Relaxed surfaces of LiCoO2 (Pnma)

Miller indices refer to the conventional cell with roughly a = 9.2 Å, b = 2.8 Å, c = 4.8 Å. A slab's termination, or an adsorbate's site, needn't be the most stable one. Unless it was free, the lattice is the bulk crystal's, which may come from another functional.

A (101) slab (12 Co, 12 Li and 24 O atoms), relaxed in r2SCAN:
48
Lattice="2.7971 0 0 0 10.3248 0 0 0 26.9993" pbc="T T F"
Li 0.699 7.446 7.272
Li 2.098 0.401 7.888
O 0.699 9.198 7.858
O 0.699 1.889 8.271
O 2.098 6.829 8.329
Co 2.098 3.199 8.534
O 0.699 4.409 8.619
Co 2.098 8.642 9.027
Co 0.699 6.145 9.476
O 2.098 0.039 9.929
Co 0.699 1.303 10.116
O 0.699 7.946 10.158
O 2.098 2.604 10.27
Li 0.699 4.066 10.609
O 2.098 5.569 10.662
Li 0.699 9.544 11.26
Li 2.098 7.41 11.465
O 0.699 1.061 12.079
Li 2.098 2.604 12.218
O 0.699 4.023 12.52
Co 2.098 5.34 12.639
O 2.098 9.005 12.611
O 0.699 6.619 12.831
Co 2.098 0.481 13.242
Co 0.699 8.362 13.758
O 2.098 2.223 14.168
Co 0.699 3.503 14.36
O 0.699 10.162 14.388
O 2.098 4.819 14.479
Li 0.699 6.238 14.782
O 2.098 7.781 14.92
Li 0.699 1.433 15.535
Li 2.098 9.624 15.739
O 0.699 3.274 16.337
Li 2.098 4.776 16.39
O 0.699 6.239 16.729
O 2.098 0.896 16.841
Co 2.098 7.539 16.884
O 0.699 8.803 17.071
Co 2.098 2.697 17.523
Co 0.699 0.201 17.972
O 2.098 4.434 18.381
Co 0.699 5.643 18.465
O 0.699 2.013 18.671
O 2.098 6.954 18.729
Li 0.699 8.441 19.112
O 2.098 9.969 19.141
Li 2.098 1.396 19.728

A (102) slab (20 Co, 20 Li and 40 O atoms), relaxed in r2SCAN:
80
Lattice="2.7971 0 0 0 18.9191 0 0 0 27.6769" pbc="T T F"
Li 0.699 15.698 7.336
O 2.098 14.83 8.208
O 0.699 17.265 8.304
O 2.098 7.618 8.369
Li 2.098 18.764 8.665
Co 0.699 8.738 8.829
O 2.098 10.023 9.04
Li 0.699 6.394 9.15
Co 0.699 13.971 9.248
Co 2.098 16.472 9.313
O 0.699 1.13 9.39
Li 0.699 11.23 9.505
Co 2.098 2.348 9.941
O 2.098 13.033 10.071
O 0.699 3.49 10.293
O 0.699 15.554 10.253
O 2.098 5.827 10.548
O 0.699 8.295 10.612
O 2.098 17.9 10.591
Li 2.098 9.748 10.948
Co 0.699 0.167 11.056
Li 2.098 14.668 11.417
O 2.098 1.382 11.507
Co 0.699 4.96 11.51
Co 2.098 7.437 11.543
O 0.699 11.104 11.526
Li 0.699 16.82 11.708
Co 2.098 12.345 11.933
Li 0.699 2.722 12.2
O 0.699 13.576 12.43
O 0.699 6.576 12.533
O 2.098 4.131 12.56
O 2.098 8.978 12.806
O 2.098 15.962 12.84
O 0.699 18.4 12.916
Co 0.699 10.187 13.235
Li 2.098 0.954 13.436
O 2.098 11.455 13.622
Li 2.098 5.765 13.724
Co 0.699 15.045 13.781
Co 2.098 17.556 13.896
Li 0.699 7.917 13.953
O 0.699 2.227 14.055
Li 0.699 12.728 14.241
Co 2.098 3.495 14.442
O 2.098 14.201 14.761
O 0.699 16.639 14.837
O 0.699 4.704 14.871
O 2.098 7.106 15.144
O 0.699 9.551 15.117
O 2.098 0.106 15.247
Li 2.098 10.96 15.477
Co 0.699 1.337 15.744
Li 2.098 15.781 15.969
Co 0.699 6.245 16.134
O 2.098 2.578 16.151
Co 2.098 8.722 16.167
O 0.699 12.3 16.17
Li 0.699 17.933 16.26
Co 2.098 13.515 16.621
Li 0.699 3.934 16.729
O 2.098 5.387 17.065
O 0.699 7.855 17.129
O 0.699 14.701 17.086
O 2.098 10.192 17.384
O 2.098 17.047 17.424
O 0.699 0.649 17.606
Co 0.699 11.334 17.735
Li 2.098 2.452 18.172
O 2.098 12.552 18.286
Co 0.699 16.129 18.364
Co 2.098 18.63 18.429
Li 2.098 7.288 18.527
O 0.699 3.659 18.637
Co 2.098 4.944 18.848
Li 0.699 13.837 19.011
O 0.699 6.064 19.308
O 2.098 15.336 19.373
O 0.699 17.771 19.469
Li 2.098 16.903 20.341

A (001) slab (12 Co, 12 Li and 24 O atoms), relaxed in r2SCAN:
48
Lattice="2.7971 0 0 0 9.153 0 0 0 29.2586" pbc="T T F"
O 0.699 7.004 7.205
Li 2.098 8.342 7.615
Co 2.098 6.033 7.938
O 0.699 4.852 8.477
O 0.699 0.168 8.83
Li 2.098 3.818 9.243
O 2.098 6.922 9.539
Co 2.098 1.193 9.622
O 0.699 2.3 10.225
Li 0.699 5.594 10.245
Co 0.699 7.974 10.216
O 2.098 9.055 10.952
O 2.098 4.487 11.167
O 0.699 6.846 11.842
Li 0.699 1.021 11.898
Co 0.699 3.387 11.865
O 2.098 2.319 12.638
Co 2.098 5.783 12.579
Li 2.098 8.137 12.665
O 0.699 4.675 13.287
O 0.699 0.099 13.579
Li 2.098 3.58 14.222
O 2.098 6.887 14.218
Co 2.098 1.211 14.286
O 0.699 2.266 15.041
Li 0.699 5.573 15.036
Co 0.699 7.942 14.972
O 2.098 9.054 15.679
O 2.098 4.478 15.971
Li 0.699 1.016 16.593
O 0.699 6.834 16.621
Co 0.699 3.37 16.68
O 2.098 2.307 17.417
Co 2.098 5.766 17.394
Li 2.098 8.132 17.361
O 0.699 4.665 18.092
O 0.699 0.098 18.306
Co 2.098 1.179 19.043
Li 2.098 3.559 19.013
O 2.098 6.853 19.034
Co 0.699 7.96 19.637
O 0.699 2.231 19.72
Li 0.699 5.335 20.015
O 2.098 8.985 20.428
O 2.098 4.301 20.782
Co 0.699 3.12 21.321
Li 0.699 0.811 21.644
O 2.098 2.148 22.053

A (201) slab (16 Co, 16 Li and 32 O atoms), relaxed in r2SCAN:
64
Lattice="2.7971 0 0 0 13.2315 0 0 0 26.6352" pbc="T T F"
O 0.699 8.841 7.12
Co 2.098 7.633 7.361
O 0.699 12.48 7.398
O 0.699 6.295 7.508
Co 0.699 10.762 7.545
Li 2.098 4.725 7.582
Li 0.699 1.248 7.835
O 0.699 3.224 8.07
O 2.098 10.482 8.703
Li 2.098 12.58 8.728
Li 0.699 8.987 9.111
O 2.098 7.581 9.202
O 2.098 1.186 9.31
Co 2.098 3.107 9.339
Co 0.699 6.293 9.44
O 2.098 5.032 9.644
O 0.699 12.216 10.344
Co 0.699 0.942 10.618
Co 2.098 10.956 10.588
O 0.699 2.843 10.655
O 0.699 9.66 10.889
Li 2.098 8.208 11.061
Li 0.699 4.697 11.194
O 0.699 6.697 11.394
O 2.098 0.764 11.913
Li 2.098 2.76 12.073
Li 0.699 12.502 12.315
O 2.098 11.041 12.491
O 2.098 4.627 12.656
Co 2.098 6.53 12.686
Co 0.699 9.754 12.796
O 2.098 8.476 13.016
O 0.699 2.442 13.619
Co 2.098 1.164 13.839
Co 0.699 4.389 13.949
O 0.699 6.291 13.979
O 0.699 13.108 14.144
Li 2.098 11.648 14.321
Li 0.699 8.159 14.562
O 0.699 10.154 14.722
O 2.098 4.221 15.242
Li 2.098 6.221 15.442
Li 0.699 2.71 15.574
O 2.098 1.258 15.746
O 2.098 8.076 15.981
Co 2.098 9.976 16.017
Co 0.699 13.194 16.047
O 2.098 11.934 16.291
O 0.699 5.887 16.991
Co 2.098 4.625 17.196
Co 0.699 7.811 17.296
O 0.699 9.733 17.325
O 0.699 3.338 17.433
Li 2.098 1.931 17.524
O 0.699 0.436 17.932
Li 0.699 11.569 17.907
O 2.098 7.695 18.565
Li 2.098 9.67 18.8
Co 2.098 0.156 19.09
O 2.098 4.623 19.127
Li 0.699 6.193 19.053
O 2.098 11.67 19.237
Co 0.699 3.286 19.274
O 2.098 2.078 19.515
